Relaxed surfaces of Cs2Sc9Te12 (P-31m)

Miller indices refer to the conventional cell with roughly a = 7.3 Å, c = 15.9 Å. A slab's termination, or an adsorbate's site, needn't be the most stable one. Unless it was free, the lattice is the bulk crystal's, which may come from another functional.

A (0001) slab (Cs2Sc9Te12), relaxed in r2SCAN+rVV10:
23
Lattice="7.2755 0 0 -3.6378 6.3008 0 0 0 32.1975" pbc="T T F"
Cs 3.638 2.1 8.456
Te -1.184 2.1 11.088
Te 2.411 4.225 11.088
Te -1.227 6.277 11.088
Sc 0 0 12.648
Sc 0 4.201 12.645
Sc 3.638 2.1 12.657
Te 4.85 0 14.417
Te 1.213 2.101 14.417
Te -2.425 4.2 14.417
Sc 0 0 16.099
Sc 3.638 2.1 16.095
Sc 0 4.201 16.103
Te 2.426 0 17.781
Te -1.213 2.101 17.781
Te 2.425 4.2 17.781
Sc 0 0 19.55
Sc 0 4.201 19.541
Sc 3.638 2.1 19.552
Te 4.865 0.024 21.109
Te 1.226 2.075 21.109
Te 4.822 4.201 21.109
Cs 0 4.201 23.742

A (0001) slab with Sc9Te12 beyond the crystal's formula (Cs6Sc36Te48), relaxed in r2SCAN+rVV10:
90
Lattice="7.2755 0 0 0 12.6016 0 0 0 48.0151" pbc="T T F"
Cs 7.255 8.402 8.354
Te 6.068 2.1 11.041
Te 2.426 4.203 11.037
Te 2.426 12.598 11.037
Te 6.049 6.289 11.083
Te 2.436 8.401 11.072
Te 6.049 10.513 11.083
Sc 3.643 2.1 12.535
Sc 0.017 0.03 12.56
Sc 0.018 4.171 12.559
Sc 3.615 6.271 12.59
Sc 7.269 8.401 12.635
Sc 3.615 10.53 12.59
Te 4.855 0.007 14.391
Te 1.224 2.1 14.396
Te 4.855 4.192 14.391
Te 1.206 6.292 14.401
Te 4.834 8.401 14.397
Te 1.206 10.51 14.401
Sc 7.274 0.008 16.092
Sc 3.644 2.1 16.092
Sc 7.274 4.192 16.093
Sc 3.637 6.292 16.089
Sc 7.268 8.401 16.087
Sc 3.637 10.51 16.089
Te 2.425 0.003 17.773
Te 6.063 2.1 17.777
Te 2.425 4.196 17.773
Te 6.063 6.298 17.771
Te 2.423 8.401 17.767
Te 6.062 10.504 17.771
Sc 3.64 2.1 19.539
Sc 0.001 4.201 19.536
Sc 3.637 6.302 19.535
Sc 7.273 8.401 19.53
Sc 3.636 10.501 19.531
Sc 0.001 12.6 19.541
Te 1.206 2.087 21.103
Te 4.844 4.216 21.103
Te 1.227 6.303 21.099
Te 4.842 8.389 21.099
Te 1.205 10.511 21.1
Te 4.865 12.599 21.103
Cs 3.64 2.102 24.008
Cs 0.003 4.202 24.008
Cs 7.273 8.4 24.007
Cs 3.635 10.5 24.007
Te 2.411 0.003 26.912
Te 6.071 2.091 26.915
Te 2.433 4.213 26.916
Te 6.048 6.298 26.916
Te 2.432 8.386 26.912
Te 6.07 10.514 26.912
Sc -0.001 0.001 28.474
Sc 3.639 2.101 28.484
Sc 0.003 4.2 28.485
Sc 3.638 6.3 28.48
Sc 7.274 8.401 28.479
Sc 3.636 10.502 28.476
Te 1.214 2.098 30.244
Te 4.852 4.2 30.248
Te 1.213 6.304 30.244
Te 4.851 8.405 30.242
Te 1.213 10.501 30.238
Te 4.85 12.598 30.242
Sc 3.639 2.092 31.926
Sc 0.008 4.201 31.928
Sc 3.639 6.31 31.926
Sc 0.001 8.41 31.923
Sc 3.632 10.502 31.923
Sc 0.001 12.593 31.923
Te 6.07 2.092 33.614
Te 2.441 4.201 33.618
Te 6.07 6.31 33.614
Te 2.421 8.409 33.624
Te 6.051 10.501 33.619
Te 2.421 12.594 33.624
Sc 3.661 2.071 35.426
Sc 0.007 4.201 35.38
Sc 3.661 6.33 35.425
Sc 7.258 8.431 35.456
Sc 3.632 10.502 35.48
Sc 7.258 12.572 35.455
Te 1.226 2.089 36.932
Te 4.84 4.201 36.943
Te 1.226 6.313 36.932
Te 4.85 0.003 36.978
Te 4.85 8.398 36.978
Te 1.208 10.502 36.974
Cs 0.02 4.2 39.662
